Relaxed structures from a DFT study of AlCpI adsorbed on Al/Sc-terminated Al3Sc(111)

They can include metastable forms and reference structures, such as a clean host or a free molecule. Learned potentials proposed many of the starting structures, and made any amorphous part.

A slab (Al49C5H5ISc16), relaxed in rev-vdW-DF2 with the first 32 atoms held:
76
Lattice="11.5808 0 0 -5.7904 10.0292 0 0 0 25" pbc="T T F"
Sc 0 0 6
Al 2.895 0 6
Sc 5.79 0 6
Al 8.686 0 6
Al -1.448 2.507 6
Al 1.448 2.507 6
Al 4.343 2.507 6
Al 7.238 2.507 6
Sc -2.895 5.015 6
Al 0 5.015 6
Sc 2.895 5.015 6
Al 5.79 5.015 6
Al -4.343 7.522 6
Al -1.448 7.522 6
Al 1.448 7.522 6
Al 4.343 7.522 6
Al 1.448 0.836 8.364
Al 4.343 0.836 8.364
Al 7.238 0.836 8.364
Al 10.133 0.836 8.364
Sc 0 3.343 8.364
Al 2.895 3.343 8.364
Sc 5.79 3.343 8.364
Al 8.686 3.343 8.364
Al -1.448 5.85 8.364
Al 1.448 5.85 8.364
Al 4.343 5.85 8.364
Al 7.238 5.85 8.364
Sc -2.895 8.358 8.364
Al 0 8.358 8.364
Sc 2.895 8.358 8.364
Al 5.79 8.358 8.364
Sc 2.875 1.664 10.682
Sc 8.684 1.676 10.725
Sc -0.006 6.692 10.705
Sc 5.787 6.693 10.716
Al -0.006 1.713 10.768
Al 5.789 1.705 10.798
Al -1.415 4.17 10.761
Al 1.429 4.179 10.788
Al 4.342 4.19 10.761
Al 7.215 4.177 10.755
Al -2.894 6.733 10.769
Al 2.888 6.716 10.804
Al -4.318 9.176 10.762
Al -1.455 9.188 10.781
Al 1.447 9.191 10.786
Al 4.308 9.179 10.77
Al 4.209 2.473 13.025
Sc -2.874 5.029 13.057
Al 5.828 4.957 13.133
Sc -5.785 10.026 13.056
Sc 5.802 0.029 13.231
Al -1.39 2.545 13.237
Al 1.401 2.507 13.19
Al 7.383 2.523 13.223
Al 0.005 5.008 13.238
Sc 2.933 5.006 13.241
Al -1.467 7.524 13.22
Al 1.482 7.526 13.193
Al 4.342 7.559 13.221
Al -2.928 9.974 13.19
Al 2.936 9.973 13.178
Al -4.324 7.531 13.262
Al 5.595 2.345 15.157
H 2.601 5.766 15.631
C 3.176 4.879 15.93
H 5.243 5.681 16.016
C 4.551 4.85 16.144
H 1.56 3.363 16.319
I 0.209 9.941 16.27
C 2.616 3.627 16.36
C 4.904 3.548 16.694
C 3.632 2.833 16.854
H 3.525 1.837 17.278
H 5.713 3.457 17.429

A slab (Al49C5H5ISc16), relaxed in rev-vdW-DF2 with the first 32 atoms held:
76
Lattice="11.5808 0 0 -5.7904 10.0292 0 0 0 25" pbc="T T F"
Sc 0 0 6
Al 2.895 0 6
Sc 5.79 0 6
Al 8.686 0 6
Al -1.448 2.507 6
Al 1.448 2.507 6
Al 4.343 2.507 6
Al 7.238 2.507 6
Sc -2.895 5.015 6
Al 0 5.015 6
Sc 2.895 5.015 6
Al 5.79 5.015 6
Al -4.343 7.522 6
Al -1.448 7.522 6
Al 1.448 7.522 6
Al 4.343 7.522 6
Al 1.448 0.836 8.364
Al 4.343 0.836 8.364
Al 7.238 0.836 8.364
Al 10.133 0.836 8.364
Sc 0 3.343 8.364
Al 2.895 3.343 8.364
Sc 5.79 3.343 8.364
Al 8.686 3.343 8.364
Al -1.448 5.85 8.364
Al 1.448 5.85 8.364
Al 4.343 5.85 8.364
Al 7.238 5.85 8.364
Sc -2.895 8.358 8.364
Al 0 8.358 8.364
Sc 2.895 8.358 8.364
Al 5.79 8.358 8.364
Sc 2.909 1.671 10.713
Al 5.781 1.675 10.736
Al -1.441 4.204 10.74
Sc -0.002 6.696 10.713
Sc 5.78 6.69 10.695
Al 0.02 1.678 10.754
Sc 8.693 1.681 10.786
Al 1.411 4.157 10.774
Al 4.366 4.161 10.76
Al 7.213 4.174 10.783
Al -2.905 6.706 10.793
Al 2.886 6.724 10.765
Al -4.338 9.192 10.783
Al -1.496 9.169 10.765
Al 1.455 9.179 10.751
Al 4.314 9.182 10.79
Al -1.272 2.579 13.036
Sc 2.895 5.013 13.043
Sc -0.034 10 13.045
Sc 11.557 0.009 13.154
Al 7.133 2.436 13.155
Al 0.026 5.018 13.227
Al 5.739 5.01 13.172
Sc 8.683 4.968 13.159
Al -4.33 7.511 13.204
Al 4.318 7.5 13.212
Al 2.809 9.94 13.236
Al -2.91 9.992 13.24
Al 1.509 2.516 13.26
Al 4.365 2.517 13.264
Al -1.479 7.518 13.254
Al 1.447 7.515 13.251
Al 9.858 1.084 15.37
H -5.029 9.141 15.698
I 8.249 3.599 15.764
C 5.815 9.713 16.268
H 1.034 1.67 16.522
H 4.131 8.261 16.5
C 0.183 1.024 16.727
C 4.56 9.234 16.727
C 9.71 0.252 17.437
C 10.6 1.382 17.45
H 8.731 0.207 17.908
H -1.174 2.342 17.921

A slab (Al49C5H5ISc16), relaxed in rev-vdW-DF2 with the first 32 atoms held:
76
Lattice="11.5808 0 0 -5.7904 10.0292 0 0 0 25" pbc="T T F"
Sc 0 0 6
Al 2.895 0 6
Sc 5.79 0 6
Al 8.686 0 6
Al -1.448 2.507 6
Al 1.448 2.507 6
Al 4.343 2.507 6
Al 7.238 2.507 6
Sc -2.895 5.015 6
Al 0 5.015 6
Sc 2.895 5.015 6
Al 5.79 5.015 6
Al -4.343 7.522 6
Al -1.448 7.522 6
Al 1.448 7.522 6
Al 4.343 7.522 6
Al 1.448 0.836 8.364
Al 4.343 0.836 8.364
Al 7.238 0.836 8.364
Al 10.133 0.836 8.364
Sc 0 3.343 8.364
Al 2.895 3.343 8.364
Sc 5.79 3.343 8.364
Al 8.686 3.343 8.364
Al -1.448 5.85 8.364
Al 1.448 5.85 8.364
Al 4.343 5.85 8.364
Al 7.238 5.85 8.364
Sc -2.895 8.358 8.364
Al 0 8.358 8.364
Sc 2.895 8.358 8.364
Al 5.79 8.358 8.364
Sc 2.899 1.681 10.691
Al -1.451 4.188 10.73
Sc -0.017 6.673 10.714
Sc 5.794 6.685 10.709
Al 4.357 9.174 10.735
Al 0.002 1.692 10.779
Al 5.787 1.703 10.793
Sc 8.684 1.66 10.784
Al 1.414 4.165 10.764
Al 4.374 4.17 10.765
Al 7.21 4.177 10.754
Al -2.902 6.74 10.764
Al 2.888 6.732 10.779
Al -4.333 9.196 10.787
Al -1.46 9.193 10.788
Al 1.434 9.172 10.757
Sc 2.892 5.018 13.045
Sc -2.907 5.06 13.046
Al 2.866 9.834 13.036
Al -1.46 2.635 13.147
Sc 5.806 0.014 13.159
Sc 11.533 0.029 13.163
Al 1.474 2.546 13.185
Al 4.335 2.547 13.197
Al 7.199 2.627 13.236
Al 5.768 5.022 13.246
Al -1.474 7.545 13.241
Al 4.341 7.488 13.242
Al -4.338 7.564 13.245
Al -2.93 10.027 13.197
Al -0.015 4.99 13.263
Al 1.419 7.473 13.251
Al 7.615 0.941 15.363
H -1.147 9.801 15.662
I 10.558 1.128 15.773
C 5.505 0.125 16.236
H 5.088 2.31 16.463
H 0.926 8.286 16.503
C 5.714 1.451 16.695
C 0.791 9.346 16.706
C 7.467 0.146 17.436
C 6.934 1.482 17.417
H 7.379 2.353 17.893
H 2.599 9.863 17.918

A slab (Al49C5H5ISc16), relaxed in rev-vdW-DF2 with the first 32 atoms held:
76
Lattice="11.5808 0 0 -5.7904 10.0292 0 0 0 25" pbc="T T F"
Sc 0 0 6
Al 2.895 0 6
Sc 5.79 0 6
Al 8.686 0 6
Al -1.448 2.507 6
Al 1.448 2.507 6
Al 4.343 2.507 6
Al 7.238 2.507 6
Sc -2.895 5.015 6
Al 0 5.015 6
Sc 2.895 5.015 6
Al 5.79 5.015 6
Al -4.343 7.522 6
Al -1.448 7.522 6
Al 1.448 7.522 6
Al 4.343 7.522 6
Al 1.448 0.836 8.364
Al 4.343 0.836 8.364
Al 7.238 0.836 8.364
Al 10.133 0.836 8.364
Sc 0 3.343 8.364
Al 2.895 3.343 8.364
Sc 5.79 3.343 8.364
Al 8.686 3.343 8.364
Al -1.448 5.85 8.364
Al 1.448 5.85 8.364
Al 4.343 5.85 8.364
Al 7.238 5.85 8.364
Sc -2.895 8.358 8.364
Al 0 8.358 8.364
Sc 2.895 8.358 8.364
Al 5.79 8.358 8.364
Sc 2.889 1.691 10.71
Sc 8.686 1.666 10.697
Al 1.449 4.176 10.731
Al -2.923 6.691 10.743
Sc 5.78 6.682 10.71
Al 0.001 1.708 10.764
Al 5.788 1.684 10.786
Al -1.435 4.17 10.779
Al 4.383 4.158 10.76
Al 7.225 4.167 10.793
Sc -0.014 6.693 10.786
Al 2.901 6.704 10.751
Al -4.31 9.179 10.771
Al -1.468 9.211 10.76
Al 1.466 9.18 10.789
Al 4.309 9.171 10.771
Sc 0.001 0.001 13.047
Al -1.604 7.641 13.039
Al 0.106 4.957 13.149
Sc 2.937 5.003 13.051
Al 2.856 0.044 13.24
Al -1.421 2.48 13.175
Al 4.377 2.524 13.237
Al 7.248 2.528 13.206
Sc -2.851 5.04 13.159
Al 5.808 4.987 13.248
Al 1.57 7.502 13.238
Al 7.217 7.55 13.232
Sc 0.004 10.007 13.154
Al 2.917 10.014 13.209
Al 1.437 2.523 13.259
Al 4.365 7.528 13.253
Al -0.078 7.971 15.365
H 6.238 1.086 15.683
I -1.413 5.319 15.766
C 6.072 0.168 16.253
H 3.84 0.107 16.451
H 2.357 9.413 16.541
C 1.29 9.326 16.741
C -0.982 9.698 16.682
C 0.659 8.267 17.443
C -0.759 8.509 17.418
H 1.154 7.434 17.935
H -1.522 7.883 17.873

A slab (Al49C5H5ISc16), relaxed in rev-vdW-DF2 with the first 32 atoms held:
76
Lattice="11.5808 0 0 -5.7904 10.0292 0 0 0 25" pbc="T T F"
Sc 0 0 6
Al 2.895 0 6
Sc 5.79 0 6
Al 8.686 0 6
Al -1.448 2.507 6
Al 1.448 2.507 6
Al 4.343 2.507 6
Al 7.238 2.507 6
Sc -2.895 5.015 6
Al 0 5.015 6
Sc 2.895 5.015 6
Al 5.79 5.015 6
Al -4.343 7.522 6
Al -1.448 7.522 6
Al 1.448 7.522 6
Al 4.343 7.522 6
Al 1.448 0.836 8.364
Al 4.343 0.836 8.364
Al 7.238 0.836 8.364
Al 10.133 0.836 8.364
Sc 0 3.343 8.364
Al 2.895 3.343 8.364
Sc 5.79 3.343 8.364
Al 8.686 3.343 8.364
Al -1.448 5.85 8.364
Al 1.448 5.85 8.364
Al 4.343 5.85 8.364
Al 7.238 5.85 8.364
Sc -2.895 8.358 8.364
Al 0 8.358 8.364
Sc 2.895 8.358 8.364
Al 5.79 8.358 8.364
Sc 2.892 1.672 10.698
Sc 8.68 1.68 10.696
Sc -0.016 6.683 10.704
Sc 5.787 6.681 10.703
Al -0.003 1.686 10.81
Al 5.787 1.708 10.768
Al -1.419 4.16 10.774
Al 1.436 4.175 10.808
Al 4.348 4.172 10.794
Al 7.223 4.158 10.757
Al -2.899 6.712 10.764
Al 2.876 6.686 10.778
Al -4.338 9.19 10.791
Al -1.492 9.172 10.768
Al 1.468 9.176 10.763
Al 4.335 9.216 10.755
Al 4.212 7.62 13.017
Sc 8.69 5.006 13.076
Sc -0.015 10.024 13.051
Al -1.436 2.52 13.235
Al 1.417 2.496 13.194
Al 4.37 2.48 13.178
Al 7.238 2.487 13.243
Al 5.848 4.912 13.189
Al -0.022 4.981 13.214
Al 7.254 7.492 13.152
Al 1.402 7.556 13.202
Al -2.895 10.003 13.218
Al 2.843 10.027 13.189
Sc 5.781 9.988 13.249
Sc 2.917 5.023 13.261
Al -1.48 7.526 13.264
Al 4.885 6.389 15.172
H 0.45 0.682 15.621
C 5.776 9.765 15.931
H -4.052 8.411 16.045
C 6.46 8.577 16.169
H 9.431 0.341 16.295
I 2.959 4.812 16.275
C 4.411 9.603 16.349
C 5.523 7.612 16.727
C 4.252 8.328 16.86
H 3.341 7.911 17.282
H 5.853 6.869 17.462
